Relaxed surfaces of Rh3In3Sn (P21/m)

Miller indices refer to the conventional cell with roughly a = 7.8 Å, b = 4.5 Å, c = 7.7 Å, beta = 109.8°. A slab's termination, or an adsorbate's site, needn't be the most stable one. Unless it was free, the lattice is the bulk crystal's, which may come from another functional.

A (001) slab (12 In, 12 Rh and 4 Sn atoms), relaxed in r2SCAN:
28
Lattice="4.5065 0 0 0 7.8162 0 0 0 27.2206" pbc="T T F"
In 1.127 0.616 7.178
Sn 3.38 4.553 7.173
Rh 3.38 1.953 8.169
Rh 1.127 5.819 8.186
In 1.127 3.227 8.943
In 3.38 7.154 8.96
Rh 1.127 0.613 10.011
Rh 3.38 4.562 9.959
In 3.38 1.96 10.897
In 1.127 5.822 10.955
Rh 1.127 3.195 11.726
Rh 3.38 7.204 11.792
Sn 1.127 0.671 12.756
In 3.38 4.502 12.763
In 1.127 3.273 14.457
Sn 3.38 7.104 14.465
Rh 1.127 0.571 15.428
Rh 3.38 4.58 15.495
In 3.38 1.953 16.265
In 1.127 5.815 16.324
Rh 3.38 7.162 17.21
Rh 1.127 3.213 17.261
In 1.127 0.621 18.26
In 3.38 4.548 18.277
Rh 3.38 1.956 19.034
Rh 1.127 5.822 19.052
Sn 1.127 3.222 20.047
In 3.38 7.159 20.042

A (001) slab with H added as an adsorbate (1 H, 24 In, 24 Rh and 8 Sn atoms), relaxed in r2SCAN with the first 28 atoms held:
57
Lattice="-9.013 0 0 -4.5065 -7.8162 0 0 0 27.2206" pbc="T T F"
In -12.393 -7.201 5.928
In -7.886 -7.201 5.928
Sn -10.14 -3.263 5.923
Sn -5.633 -3.263 5.923
Rh -10.14 -5.864 6.919
Rh -5.633 -5.864 6.919
Rh -7.886 -1.998 6.936
Rh -3.38 -1.998 6.936
In -7.886 -4.59 7.693
In -3.38 -4.59 7.693
In -5.633 -0.662 7.71
In -1.127 -0.662 7.71
Rh -10.14 -3.255 8.709
Rh -5.633 -3.255 8.709
Rh -12.393 -7.203 8.761
Rh -7.886 -7.203 8.761
In -10.14 -5.856 9.647
In -5.633 -5.856 9.647
In -7.886 -1.994 9.705
In -3.38 -1.994 9.705
Rh -7.886 -4.621 10.476
Rh -3.38 -4.621 10.476
Rh -5.633 -0.612 10.542
Rh -1.127 -0.612 10.542
Sn -12.393 -7.145 11.506
Sn -7.886 -7.145 11.506
In -10.14 -3.315 11.513
In -5.633 -3.315 11.513
In -7.882 -4.544 13.207
In -3.375 -4.545 13.21
Sn -5.627 -0.716 13.215
Sn -1.122 -0.716 13.216
Rh -12.385 -7.244 14.175
Rh -7.882 -7.245 14.181
Rh -10.134 -3.242 14.246
Rh -5.626 -3.241 14.245
In -10.133 -5.864 15.02
In -5.627 -5.866 15.017
In -7.88 -2.007 15.082
In -3.371 -1.998 15.077
Rh -7.878 -4.609 16.013
Rh -3.376 -4.575 16.033
Rh -5.62 -0.662 15.967
Rh -1.124 -0.658 15.967
In -12.386 -7.199 16.966
In -7.88 -7.218 17.014
In -10.132 -3.276 17.028
In -5.63 -3.278 17.028
Rh -10.131 -5.877 17.813
Rh -5.631 -5.88 17.81
Rh -7.881 -2.006 17.831
Rh -3.374 -2.048 17.928
Sn -3.376 -4.663 18.803
Sn -7.882 -4.604 18.779
In -5.681 -0.649 18.787
In -1.058 -0.645 18.789
H -3.179 -1.482 19.439

A (001) slab with S added as an adsorbate (24 In, 24 Rh, 1 S and 8 Sn atoms), relaxed in r2SCAN with the first 28 atoms held:
57
Lattice="-9.013 0 0 -4.5065 -7.8162 0 0 0 27.2206" pbc="T T F"
In -12.393 -7.201 5.928
In -7.886 -7.201 5.928
Sn -10.14 -3.263 5.923
Sn -5.633 -3.263 5.923
Rh -10.14 -5.864 6.919
Rh -5.633 -5.864 6.919
Rh -7.886 -1.998 6.936
Rh -3.38 -1.998 6.936
In -7.886 -4.59 7.693
In -3.38 -4.59 7.693
In -5.633 -0.662 7.71
In -1.127 -0.662 7.71
Rh -10.14 -3.255 8.709
Rh -5.633 -3.255 8.709
Rh -12.393 -7.203 8.761
Rh -7.886 -7.203 8.761
In -10.14 -5.856 9.647
In -5.633 -5.856 9.647
In -7.886 -1.994 9.705
In -3.38 -1.994 9.705
Rh -7.886 -4.621 10.476
Rh -3.38 -4.621 10.476
Rh -5.633 -0.612 10.542
Rh -1.127 -0.612 10.542
Sn -12.393 -7.145 11.506
Sn -7.886 -7.145 11.506
In -10.14 -3.315 11.513
In -5.633 -3.315 11.513
In -7.886 -4.532 13.202
In -3.38 -4.534 13.2
Sn -5.633 -0.718 13.226
Sn -1.126 -0.718 13.226
Rh -7.886 -7.25 14.184
Rh -12.393 -7.24 14.156
Rh -10.13 -3.23 14.249
Rh -5.643 -3.23 14.249
In -10.14 -5.864 14.999
In -5.633 -5.864 14.999
In -7.886 -1.993 15.098
In -3.38 -2.003 15.09
Rh -7.886 -4.609 15.998
Rh -3.38 -4.599 15.971
Rh -5.635 -0.649 16.004
Rh -1.124 -0.649 16.004
In -12.393 -7.198 16.945
In -7.886 -7.25 17.023
In -10.099 -3.26 17.034
In -5.674 -3.26 17.034
Rh -10.127 -5.863 17.76
Rh -5.645 -5.863 17.76
Rh -3.38 -2.238 17.815
Rh -7.886 -1.948 17.871
Sn -3.38 -4.739 18.76
Sn -7.886 -4.62 18.777
In -5.674 -0.564 18.91
In -1.086 -0.564 18.91
S -3.38 -1.219 19.977

A (001) slab with S added as an adsorbate (24 In, 24 Rh, 1 S and 8 Sn atoms), relaxed in r2SCAN with the first 28 atoms held:
57
Lattice="-9.013 0 0 -4.5065 -7.8162 0 0 0 27.2206" pbc="T T F"
In -12.393 -7.201 5.928
In -7.886 -7.201 5.928
Sn -10.14 -3.263 5.923
Sn -5.633 -3.263 5.923
Rh -10.14 -5.864 6.919
Rh -5.633 -5.864 6.919
Rh -7.886 -1.998 6.936
Rh -3.38 -1.998 6.936
In -7.886 -4.59 7.693
In -3.38 -4.59 7.693
In -5.633 -0.662 7.71
In -1.127 -0.662 7.71
Rh -10.14 -3.255 8.709
Rh -5.633 -3.255 8.709
Rh -12.393 -7.203 8.761
Rh -7.886 -7.203 8.761
In -10.14 -5.856 9.647
In -5.633 -5.856 9.647
In -7.886 -1.994 9.705
In -3.38 -1.994 9.705
Rh -7.886 -4.621 10.476
Rh -3.38 -4.621 10.476
Rh -5.633 -0.612 10.542
Rh -1.127 -0.612 10.542
Sn -12.393 -7.145 11.506
Sn -7.886 -7.145 11.506
In -10.14 -3.315 11.513
In -5.633 -3.315 11.513
In -7.881 -4.552 13.203
In -3.388 -4.546 13.221
Sn -5.631 -0.719 13.207
Sn -1.135 -0.708 13.224
Rh -12.398 -7.249 14.153
Rh -7.876 -7.236 14.182
Rh -5.636 -3.255 14.251
Rh -10.141 -3.238 14.252
In -10.147 -5.864 15.003
In -5.632 -5.868 15.038
In -7.886 -2.003 15.068
In -3.385 -2.006 15.069
Rh -5.624 -0.653 15.918
Rh -7.893 -4.6 16.007
Rh -1.13 -0.653 15.996
Rh -3.389 -4.616 16.068
In -12.397 -7.22 16.93
In -7.87 -7.16 17.027
In -5.648 -3.305 17.049
In -10.202 -3.246 17.032
Rh -10.15 -5.856 17.769
Rh -7.906 -2.008 17.789
Rh -3.561 -1.866 17.779
Rh -5.601 -5.891 17.86
Sn -7.939 -4.568 18.795
In -5.749 -0.599 18.77
Sn -3.313 -4.736 18.925
In -1.063 -0.706 18.896
S -2.839 -2.433 19.972

A (001) slab with S added as an adsorbate (24 In, 24 Rh, 1 S and 8 Sn atoms), relaxed in r2SCAN with the first 28 atoms held:
57
Lattice="-9.013 0 0 -4.5065 -7.8162 0 0 0 27.2206" pbc="T T F"
In -12.393 -7.201 5.928
In -7.886 -7.201 5.928
Sn -10.14 -3.263 5.923
Sn -5.633 -3.263 5.923
Rh -10.14 -5.864 6.919
Rh -5.633 -5.864 6.919
Rh -7.886 -1.998 6.936
Rh -3.38 -1.998 6.936
In -7.886 -4.59 7.693
In -3.38 -4.59 7.693
In -5.633 -0.662 7.71
In -1.127 -0.662 7.71
Rh -10.14 -3.255 8.709
Rh -5.633 -3.255 8.709
Rh -12.393 -7.203 8.761
Rh -7.886 -7.203 8.761
In -10.14 -5.856 9.647
In -5.633 -5.856 9.647
In -7.886 -1.994 9.705
In -3.38 -1.994 9.705
Rh -7.886 -4.621 10.476
Rh -3.38 -4.621 10.476
Rh -5.633 -0.612 10.542
Rh -1.127 -0.612 10.542
Sn -12.393 -7.145 11.506
Sn -7.886 -7.145 11.506
In -10.14 -3.315 11.513
In -5.633 -3.315 11.513
In -7.886 -4.557 13.205
In -3.38 -4.55 13.223
Sn -5.626 -0.722 13.211
Sn -1.134 -0.722 13.211
Rh -12.393 -7.268 14.151
Rh -7.886 -7.244 14.175
Rh -10.144 -3.252 14.258
Rh -5.628 -3.252 14.258
In -10.144 -5.868 15.013
In -5.629 -5.868 15.013
In -7.886 -2.019 15.077
In -3.38 -2.014 15.085
Rh -5.62 -0.667 15.942
Rh -1.14 -0.667 15.942
Rh -7.886 -4.6 16.013
Rh -3.38 -4.614 16.087
In -12.393 -7.236 16.909
In -7.886 -7.151 17.001
In -10.182 -3.269 17.064
In -5.59 -3.269 17.064
Rh -10.153 -5.872 17.799
Rh -5.619 -5.872 17.799
Rh -7.886 -2.012 17.805
Rh -3.38 -1.824 17.847
Sn -7.886 -4.573 18.796
In -5.717 -0.627 18.8
In -1.043 -0.627 18.8
Sn -3.38 -4.878 18.926
S -3.38 -2.7 20.033
